Relaxed structures from a DFT study of an O dangling bond (backed by one Ge) near the interface of GeO2 on Ge(001) (model 2)

They can include metastable forms and reference structures, such as a clean host or a free molecule. Learned potentials proposed many of the starting structures, and made any amorphous part.

A periodic cell (Ge124H3O64, charge -1), relaxed in HSE06:
191
Lattice="11.3532 0 0 0 11.3532 0 -0.3471 0.6245 28.2975" pbc="T T T"
O 11.177 2.497 0.05
Ge 4.659 4.291 0.096
Ge 7.722 1.649 0.161
O 6.347 8.135 0.161
O 0.825 8.359 0.227
O 4.1 9.78 0.31
O 9.917 10.118 0.859
O 9.61 4.454 1.052
Ge 5.278 8.912 1.313
Ge 2.946 5.617 1.425
Ge 5.929 2.789 1.537
Ge 11.143 8.984 1.52
Ge 2.313 0.684 1.647
Ge 8.475 5.687 1.638
Ge 8.768 11.299 1.595
Ge 0.448 2.38 1.71
Ge 1.419 4.343 2.847
Ge 4.157 7.24 2.814
Ge 9.876 7.287 2.838
Ge 6.958 10.116 2.79
Ge 4.231 1.592 2.905
Ge 1.343 10.212 2.979
Ge 9.975 1.47 3.088
Ge 7.024 4.361 3.059
Ge -0.04 5.822 4.224
Ge 8.374 8.66 4.245
Ge 5.617 0.149 4.315
Ge 5.588 5.885 4.334
Ge 2.761 8.668 4.272
Ge 2.853 3.044 4.353
Ge 8.507 2.963 4.393
Ge -0.038 0.109 4.548
Ge 9.928 4.429 5.739
Ge 1.331 7.253 5.707
Ge 4.196 10.072 5.726
Ge 1.427 1.613 5.793
Ge 7.02 1.571 5.767
Ge 4.186 4.477 5.791
Ge 7.038 7.264 5.751
Ge 9.781 10.037 5.776
Ge 8.47 5.836 7.144
Ge 2.804 0.162 7.172
Ge -0.022 3.023 7.186
Ge 5.61 3.03 7.172
Ge 2.741 5.872 7.185
Ge 11.236 8.638 7.158
Ge 5.61 8.679 7.168
Ge 8.419 11.502 7.194
Ge 1.314 10.116 8.54
Ge 4.182 1.61 8.599
Ge 9.867 1.594 8.574
Ge 1.343 4.448 8.634
Ge 7.032 4.449 8.582
Ge 9.848 7.236 8.617
Ge 4.182 7.276 8.594
Ge 6.997 10.112 8.619
Ge 2.738 8.719 9.949
Ge 2.761 3.022 10.045
Ge 8.446 3.027 9.982
Ge 5.6 5.851 10.023
Ge 8.408 8.663 10.013
Ge -0.074 11.536 10.01
Ge 5.591 11.565 10.015
Ge -0.091 5.841 10.053
Ge 6.999 1.663 11.413
Ge 1.359 7.308 11.39
Ge 4.13 10.144 11.375
Ge 9.838 10.091 11.399
Ge 1.319 1.617 11.474
Ge 4.188 4.44 11.476
Ge 9.817 4.423 11.459
Ge 6.976 7.288 11.48
Ge 8.37 11.521 12.744
Ge 2.779 5.934 12.832
Ge -0.078 8.678 12.81
Ge 5.49 8.741 12.828
Ge -0.121 3.035 12.905
Ge 5.611 3.045 12.931
Ge 8.393 5.839 12.886
Ge 2.78 11.546 12.852
Ge 9.725 1.539 14.201
Ge 1.335 4.564 14.226
Ge 9.906 7.228 14.241
Ge 1.353 10.085 14.209
Ge 6.9 10.202 14.189
Ge 4.218 1.555 14.325
Ge 6.974 4.498 14.421
Ge 4.105 7.37 14.355
Ge 8.25 8.595 15.383
Ge 2.795 3.132 15.505
Ge -0.089 11.523 15.499
Ge 8.355 2.937 15.68
Ge -0.075 5.884 15.79
Ge 5.831 6.314 15.782
Ge 2.652 8.742 15.809
Ge 5.604 11.494 15.865
O 7.142 7.435 16.111
H 3.633 3.961 16.488
Ge 1.202 1.806 16.698
O 8.779 9.457 16.813
Ge 10.133 4.026 16.918
Ge 7.006 1.646 17.266
Ge 1.041 7.523 17.309
Ge 10.328 10.139 17.266
Ge 4.008 10.156 17.286
O 0.045 2.919 17.481
O 5.242 6.223 17.456
O -0.06 8.792 17.858
Ge 2.552 0.621 18.309
O 5.94 2.68 18.274
O 9.28 4.405 18.402
O 4.499 8.902 18.458
O 9.888 11.233 18.551
O 1.649 6.772 18.789
Ge 5.24 7.357 18.807
Ge 8.279 0.465 18.955
O 3.289 2.107 18.966
O 7.119 10.484 19.022
O 1.344 11.253 19.343
Ge 4.873 2.373 19.636
O 6.711 7.789 19.649
O 4.359 6.414 19.987
Ge 9.819 4.408 20.053
H 8.424 1.189 20.289
O 10.74 5.882 20.258
Ge 1.133 6.063 20.317
Ge 7.11 9.347 20.336
O 5.192 0.848 20.411
O 10.768 3.028 20.544
O 1.817 4.442 20.477
O 4.97 3.663 20.786
O 8.308 4.159 20.869
O 8.756 9.178 20.865
Ge 1.128 11.357 21.078
Ge 4.892 5.338 21.254
Ge 0.944 3.196 21.369
O 10.805 11.041 21.4
O 1.659 1.633 21.494
O 1.501 7.022 21.72
O 6.148 9.962 21.663
O 2.223 10.19 21.664
O 6.402 5.795 21.99
Ge 5.457 11.535 22.012
Ge 9.722 9.903 22.116
Ge 7.82 4.876 22.372
O 3.744 5.572 22.524
O 6.516 1.376 22.729
O 9.198 5.854 22.779
Ge 2.864 7.053 22.837
O 3.681 8.577 22.834
O 0.705 3.793 22.989
O 10.385 8.539 22.971
O 4.17 11.406 23.141
O 8.723 10.869 23.16
Ge 2.883 10.187 23.335
O 7.601 3.767 23.682
Ge 9.421 7.29 23.719
O 1.285 11.022 23.864
O 7.791 7.867 23.993
Ge 6.867 2.269 24.166
Ge 1.109 3.243 24.588
O 2.595 6.949 24.58
O 2.788 2.764 24.684
Ge 8.674 11.132 24.877
O 8.055 1.404 25.124
O 0.143 1.909 25.134
O 10.421 6.927 25.077
O 3.133 9.8 25.084
O 5.565 2.759 25.221
Ge 0.531 11.556 25.327
Ge 6.952 8.441 25.414
O 5.267 8.009 25.459
Ge 3.502 8.169 25.489
O 0.803 4.615 25.593
O 7.417 10.126 25.594
O 10.258 10.876 25.574
Ge 3.986 2.728 25.936
Ge 10.869 5.636 26.13
O 9.431 4.712 26.534
O 7.678 7.524 26.721
O 1.392 11.302 26.846
O 3.947 1.298 26.95
O 3.657 4.1 26.974
O 2.812 7.912 27.094
H 6.721 1.774 27.185
O 0.148 6.438 27.532
O 5.477 6.04 27.703
Ge 2.773 11.703 27.852
Ge 9.244 3.86 28.054
Ge 6.728 7.189 28.142
Ge 1.4 7.536 28.072

A periodic cell (Ge124H3O64, net moment 1 μB), relaxed in HSE06:
191
Lattice="11.3532 0 0 0 11.3532 0 -0.3471 0.6245 28.2975" pbc="T T T"
O 11.153 2.507 0.094
Ge 4.61 4.343 0.14
Ge 7.691 1.685 0.2
O 6.29 8.174 0.154
O 0.729 8.409 0.207
O 4.086 9.833 0.329
O 9.897 10.173 0.888
O 9.592 4.513 1.022
Ge 5.272 8.971 1.343
Ge 2.929 5.726 1.401
Ge 11.104 9.023 1.548
Ge 5.904 2.836 1.562
Ge 8.447 5.719 1.643
Ge 8.753 11.348 1.638
Ge 2.288 0.74 1.722
Ge 0.427 2.436 1.755
Ge 1.413 4.418 2.835
Ge 4.156 7.292 2.836
Ge 6.953 10.153 2.822
Ge 4.229 1.632 2.944
Ge 9.848 7.315 2.854
Ge 1.327 10.228 3.004
Ge 9.968 1.504 3.13
Ge 7.017 4.389 3.082
Ge 11.297 5.853 4.237
Ge 5.609 0.175 4.345
Ge 2.753 8.694 4.299
Ge 8.36 8.682 4.271
Ge 8.497 2.99 4.422
Ge 2.842 3.1 4.359
Ge 5.578 5.912 4.351
Ge -0.044 0.129 4.576
Ge 1.327 7.266 5.723
Ge 1.431 1.637 5.804
Ge 7.022 1.584 5.792
Ge 9.93 4.445 5.759
Ge 4.189 4.497 5.813
Ge 7.034 7.278 5.775
Ge 9.781 10.047 5.798
Ge 4.196 10.087 5.751
Ge 2.806 0.175 7.189
Ge -0.022 3.031 7.204
Ge 5.612 3.037 7.188
Ge 8.471 5.842 7.162
Ge 2.739 5.882 7.202
Ge 11.238 8.643 7.175
Ge 5.608 8.687 7.192
Ge 8.423 11.507 7.213
Ge 4.2 1.604 8.615
Ge 9.877 1.588 8.593
Ge 7.043 4.441 8.599
Ge 9.861 7.229 8.63
Ge 4.186 7.272 8.615
Ge 1.325 10.108 8.555
Ge 7.012 10.107 8.636
Ge 1.356 4.444 8.65
Ge 8.454 3.012 10.001
Ge 5.606 5.835 10.034
Ge 8.421 8.647 10.022
Ge 2.742 8.704 9.974
Ge -0.061 11.521 10.023
Ge 5.612 11.555 10.032
Ge 2.777 3.008 10.053
Ge -0.079 5.832 10.067
Ge 7.022 1.638 11.445
Ge 1.374 7.275 11.424
Ge 4.153 10.126 11.379
Ge 9.861 10.06 11.406
Ge 1.348 1.59 11.478
Ge 4.207 4.41 11.489
Ge 9.842 4.399 11.467
Ge 6.992 7.261 11.481
Ge -0.062 8.653 12.836
Ge 5.503 8.704 12.82
Ge 8.404 11.479 12.758
Ge -0.087 3.004 12.901
Ge 8.408 5.806 12.884
Ge 2.79 5.873 12.86
Ge 2.814 11.523 12.86
Ge 5.621 3.014 12.957
Ge 9.802 1.482 14.191
Ge 9.918 7.18 14.247
Ge 1.405 10.053 14.214
Ge 6.923 10.147 14.178
Ge 1.368 4.479 14.272
Ge 4.143 7.309 14.345
Ge 4.233 1.52 14.362
Ge 7.015 4.45 14.429
Ge 8.257 8.54 15.384
Ge 0.006 11.508 15.523
Ge 8.411 2.859 15.642
Ge 2.807 3.052 15.612
Ge -0.073 5.814 15.783
Ge 5.865 6.259 15.781
Ge 2.679 8.663 15.795
Ge 5.638 11.435 15.853
O 7.138 7.414 16.152
H 3.672 3.929 16.529
O 8.798 9.439 16.789
Ge 1.231 1.744 16.893
Ge 10.146 3.953 16.921
Ge 7.067 1.578 17.226
Ge 4.038 10.08 17.247
Ge 10.366 10.087 17.206
Ge 1.04 7.456 17.272
O 5.235 6.163 17.445
O 0.049 2.885 17.596
O -0.046 8.734 17.833
O 5.947 2.687 18.111
O 9.179 4.333 18.337
Ge 2.622 0.446 18.459
O 4.591 8.884 18.46
O 9.988 11.23 18.475
O 1.615 6.665 18.754
Ge 5.265 7.304 18.781
Ge 8.374 0.429 18.945
O 7.3 10.376 19.032
O 3.497 1.77 19.26
Ge 5.085 2.369 19.594
O 6.748 7.68 19.635
O 1.689 10.82 19.595
Ge 9.626 4.477 20.002
O 4.353 6.401 19.972
O 10.591 5.924 20.158
Ge 0.983 5.988 20.241
H 8.6 1.163 20.253
Ge 7.197 9.221 20.313
O 5.981 1.139 20.46
O 1.567 4.337 20.471
O 10.435 3.083 20.677
O 5.022 3.687 20.707
O 8.069 4.488 20.747
O 8.737 8.946 21.045
Ge 0.942 11.245 21.114
Ge 4.85 5.32 21.24
O 10.59 10.964 21.243
O 1.393 1.562 21.298
Ge 0.676 3.124 21.385
O 6.241 9.919 21.616
O 1.336 6.939 21.66
Ge 5.606 11.519 21.846
O 3.898 11.276 22.059
O 6.219 5.815 22.206
O 3.726 8.369 22.222
Ge 9.66 9.856 22.206
O 1.491 10.074 22.281
Ge 7.69 4.916 22.384
O 3.563 5.425 22.404
Ge 2.774 6.951 22.647
Ge 3.132 9.913 22.803
O 9.066 5.8 22.982
O 0.507 3.575 23.051
O 10.342 8.539 23.114
O 6.085 0.929 23.32
O 7.487 3.492 23.348
O 8.773 10.921 23.274
Ge 9.305 7.313 23.812
O 7.69 7.97 23.993
O 0.79 11.714 24.008
Ge 6.72 2.243 24.253
O 2.563 7.122 24.374
O 3.174 9.891 24.554
O 2.72 2.84 24.722
Ge 1.042 3.329 24.677
Ge 8.551 11.2 24.98
O 7.985 1.491 25.201
O 10.223 7.038 25.243
O 5.503 2.954 25.285
Ge 3.397 8.331 25.34
O 0.788 4.872 25.409
O 5.14 8.153 25.392
Ge 6.849 8.505 25.427
O 0.085 2.19 25.609
O 7.291 10.186 25.652
Ge 0.263 11.798 25.695
O 10.047 11.048 25.9
Ge 3.912 2.806 25.989
Ge 10.824 5.708 26.162
O 9.453 4.683 26.533
O 7.551 7.532 26.692
O 3.886 1.329 26.933
O 2.58 8.24 26.869
O 1.404 11.253 26.889
O 3.536 4.14 27.052
H 6.679 1.791 27.238
O 0.185 6.443 27.562
O 5.384 6.105 27.693
Ge 2.75 11.776 27.935
Ge 1.37 7.652 28.023
Ge 9.226 3.873 28.072
Ge 6.661 7.219 28.16

A periodic cell (Ge124H3O64, charge +1), relaxed in HSE06:
191
Lattice="11.3532 0 0 0 11.3532 0 -0.3471 0.6245 28.2975" pbc="T T T"
Ge 7.703 1.676 0.131
O 11.151 2.497 0.052
Ge 4.628 4.34 0.105
O 6.356 8.183 0.17
O 0.833 8.475 0.212
O 4.093 9.855 0.214
O 9.896 10.152 0.859
O 9.586 4.454 1.034
Ge 5.239 8.986 1.252
Ge 2.92 5.708 1.357
Ge 2.28 0.669 1.542
Ge 5.914 2.807 1.516
Ge 11.115 9.013 1.511
Ge 8.457 5.688 1.617
Ge 8.749 11.334 1.587
Ge 0.442 2.391 1.692
Ge 4.201 1.578 2.834
Ge 1.413 4.384 2.787
Ge 4.142 7.287 2.775
Ge 9.859 7.291 2.811
Ge 6.937 10.141 2.767
Ge 7.01 4.365 3.047
Ge 1.332 10.232 2.95
Ge 9.972 1.485 3.083
Ge -0.048 5.825 4.206
Ge 8.363 8.665 4.227
Ge 5.595 0.16 4.296
Ge 2.842 3.047 4.303
Ge 5.57 5.899 4.31
Ge 2.746 8.683 4.261
Ge 8.502 2.963 4.391
Ge -0.034 0.113 4.544
Ge 7.005 1.571 5.75
Ge 9.918 4.435 5.726
Ge 1.321 7.255 5.687
Ge 7.024 7.268 5.735
Ge 4.181 10.08 5.713
Ge 1.42 1.626 5.776
Ge 4.173 4.472 5.756
Ge 9.779 10.039 5.755
Ge -0.034 3.016 7.197
Ge 5.601 3.02 7.174
Ge 8.461 5.827 7.153
Ge 2.731 5.856 7.182
Ge 11.239 8.63 7.17
Ge 5.601 8.673 7.176
Ge 2.795 11.504 7.19
Ge 8.414 11.492 7.197
Ge 4.175 1.603 8.6
Ge 9.858 1.578 8.576
Ge 1.336 4.436 8.633
Ge 7.021 4.433 8.586
Ge 9.843 7.229 8.612
Ge 4.169 7.26 8.59
Ge 1.305 10.103 8.56
Ge 6.992 10.102 8.616
Ge 8.432 2.993 10.025
Ge 8.408 8.643 10.037
Ge 2.738 8.68 10.008
Ge 2.756 2.999 10.075
Ge -0.095 5.822 10.08
Ge 5.586 5.825 10.052
Ge -0.084 11.515 10.053
Ge 5.596 11.542 10.052
Ge 1.349 7.258 11.443
Ge 4.125 10.137 11.403
Ge 9.825 10.066 11.428
Ge 1.324 1.592 11.496
Ge 6.987 1.63 11.467
Ge 4.177 4.41 11.504
Ge 9.828 4.387 11.469
Ge 6.97 7.265 11.483
Ge 8.372 11.473 12.832
Ge 2.757 5.85 12.925
Ge 8.381 5.794 12.914
Ge -0.077 8.658 12.866
Ge 5.504 8.711 12.884
Ge 2.789 11.523 12.924
Ge -0.105 3.007 12.957
Ge 5.574 2.995 13.002
Ge 9.775 1.5 14.243
Ge 9.909 7.165 14.243
Ge 1.362 10.061 14.264
Ge 6.866 10.185 14.275
Ge 4.196 1.52 14.439
Ge 6.976 4.438 14.438
Ge 1.341 4.458 14.358
Ge 4.093 7.34 14.366
Ge 8.243 8.519 15.424
Ge -0.032 11.513 15.599
Ge 8.374 2.874 15.694
Ge 2.748 2.999 15.755
Ge -0.097 5.843 15.847
Ge 5.806 6.25 15.81
Ge 2.675 8.71 15.856
Ge 5.559 11.433 16.002
O 7.135 7.347 16.109
H 3.642 3.922 16.597
O 8.83 9.263 16.885
Ge 10.103 3.987 16.969
Ge 1.166 1.695 17.09
Ge 7.029 1.627 17.305
Ge 1.05 7.498 17.322
Ge 10.331 10.072 17.265
O 5.169 6.18 17.453
Ge 3.896 10.128 17.454
O -0.021 2.901 17.64
O 0.042 8.827 17.898
O 5.944 2.762 18.172
O 9.145 4.407 18.362
O 4.501 8.841 18.532
O 9.923 11.248 18.48
Ge 2.462 0.459 18.843
O 1.654 6.728 18.781
Ge 5.211 7.274 18.841
Ge 8.316 0.424 18.996
O 7.212 10.388 18.953
O 3.48 1.883 19.177
Ge 5.062 2.392 19.643
O 6.729 7.671 19.609
Ge 9.599 4.606 20.031
O 4.351 6.314 20.008
O 10.582 6.05 20.1
O 1.785 10.873 20.097
Ge 7.178 9.229 20.249
H 8.559 1.083 20.339
Ge 0.974 6.062 20.265
O 5.919 1.084 20.426
O 1.52 4.406 20.428
O 8.011 4.656 20.708
O 10.374 3.237 20.774
O 5.068 3.646 20.822
O 8.788 9.056 20.84
O 1.375 1.701 21.21
Ge 4.833 5.282 21.327
Ge 0.652 3.234 21.425
O 10.666 11.026 21.4
O 6.241 9.891 21.577
O 1.333 6.953 21.714
Ge 0.99 11.392 21.762
Ge 5.601 11.486 21.849
Ge 9.638 9.86 22.131
O 3.906 11.211 22.087
O 6.176 5.789 22.321
O 3.837 8.248 22.259
Ge 7.675 4.917 22.391
O 3.508 5.357 22.441
O 1.556 9.838 22.416
Ge 2.775 6.912 22.693
Ge 3.218 9.794 22.82
O 9.073 5.759 22.993
O 10.289 8.507 23.005
O 0.544 3.782 23.07
O 7.542 3.417 23.244
O 8.585 10.818 23.161
O 6.055 0.93 23.309
O 0.878 0.669 23.565
Ge 9.319 7.292 23.778
O 7.693 7.909 23.994
Ge 6.765 2.223 24.212
O 2.612 7.108 24.425
O 2.794 2.931 24.647
O 3.415 9.847 24.568
Ge 1.093 3.378 24.662
Ge 8.616 11.175 24.863
O 8.033 1.456 25.146
O 10.287 7.048 25.182
Ge 0.42 11.863 25.221
O 5.588 2.977 25.267
Ge 3.502 8.296 25.367
Ge 6.93 8.494 25.444
O 0.859 4.883 25.507
O 5.236 8.076 25.531
O 10.236 11.035 25.515
O 0.219 2.214 25.625
O 7.431 10.157 25.679
Ge 3.969 2.847 25.914
Ge 10.853 5.735 26.14
O 9.46 4.73 26.516
O 1.547 11.22 26.465
O 7.65 7.531 26.722
O 3.932 1.39 26.896
O 2.66 8.216 26.898
O 3.592 4.172 26.999
H 6.686 1.744 27.19
O 0.126 6.53 27.562
O 5.42 6.109 27.716
Ge 2.723 11.726 27.677
Ge 9.237 3.873 28.019
Ge 1.386 7.668 27.982
Ge 6.702 7.222 28.143
